Relaxed crystal structures

Ce2ZrO6 (P-3m1), relaxed in r2SCAN+rVV10:
{"group": "P-3m1", "cell": {"a": 3.77, "c": 9.128}, "sites": [["Ce", "2d", "1/3", "2/3", 0.3248], ["Zr", "1a", 0, 0, 0], ["O", "2c", 0, 0, 0.235], ["O", "2d", "1/3", "2/3", 0.0704], ["O", "2d", "1/3", "2/3", 0.5875]]}

Ce(AsO4)F (Pnma), relaxed in r2SCAN+rVV10:
{"group": "Pnma", "cell": {"a": 8.694, "b": 7.086, "c": 6.617}, "sites": [["Ce", "4c", 0.0438, 0.25, 0.148], ["As", "4c", 0.3956, 0.25, 0.8229], ["O", "4c", 0.0204, 0.25, 0.4853], ["O", "4c", 0.2127, 0.25, 0.8972], ["O", "8d", 0.0722, 0.5677, 0.1618], ["F", "4c", 0.2897, 0.25, 0.2973]]}

CeTi2O6 (C2/c), relaxed in r2SCAN+rVV10:
{"group": "C2/c", "cell": {"a": 10.497, "b": 8.518, "c": 5.164, "beta": 114.93}, "sites": [["Ce", "4e", 0, 0.1853, 0.25], ["Ti", "8f", 0.2273, 0.4187, 0.9351], ["O", "8f", 0.135, 0.4097, 0.5305], ["O", "8f", 0.1372, 0.0458, 0.6486], ["O", "8f", 0.1381, 0.2553, 0.0383]]}

SrCeO3 (Pnma), relaxed in r2SCAN+rVV10:
{"group": "Pnma", "cell": {"a": 6.154, "b": 8.566, "c": 5.988}, "sites": [["Sr", "4c", 0.0487, 0.25, 0.4862], ["Ce", "4a", 0, 0, 0], ["O", "4c", 0.4537, 0.25, 0.6097], ["O", "8d", 0.201, 0.559, 0.7004]]}

SrCeO3 (Pnma), relaxed in HSEsol:
{"group": "Pnma", "cell": {"a": 6.093, "b": 8.494, "c": 5.94}, "sites": [["Sr", "4c", 0.0469, 0.25, 0.4862], ["Ce", "4a", 0, 0, 0], ["O", "4c", 0.4549, 0.25, 0.6079], ["O", "8d", 0.2026, 0.5585, 0.7026]]}

Ce4ZrO10 (R-3m), relaxed in r2SCAN+rVV10:
{"group": "R-3m", "cell": {"a": 3.796, "c": 46.182}, "sites": [["Ce", "6c", 0, 0, 0.201], ["Ce", "6c", 0, 0, 0.3971], ["Zr", "3a", 0, 0, 0], ["O", "6c", 0, 0, 0.0462], ["O", "6c", 0, 0, 0.1496], ["O", "6c", 0, 0, 0.2524], ["O", "6c", 0, 0, 0.347], ["O", "6c", 0, 0, 0.4485]]}

CePO4 (P6222), relaxed in r2SCAN+rVV10:
{"group": "P6_222", "cell": {"a": 7.137, "c": 6.429}, "sites": [["Ce", "3c", 0.5, 0, 0], ["P", "3d", 0.5, 0, 0.5], ["O", "12k", 0.1371, 0.4462, 0.3131]]}

Ce3Th4O14 (C2/m), relaxed in r2SCAN+rVV10:
{"group": "C2/m", "cell": {"a": 12.337, "b": 5.52, "c": 8.729, "beta": 98.09}, "sites": [["Ce", "2a", 0, 0, 0], ["Ce", "4i", 0.4292, 0, 0.2849], ["Th", "4i", 0.1418, 0, 0.4283], ["Th", "4i", 0.2861, 0, 0.8582], ["O", "4h", 0, 0.2556, 0.5], ["O", "8j", 0.0689, 0.2498, 0.2129], ["O", "8j", 0.1408, 0.2495, 0.9281], ["O", "8j", 0.213, 0.2526, 0.6443]]}
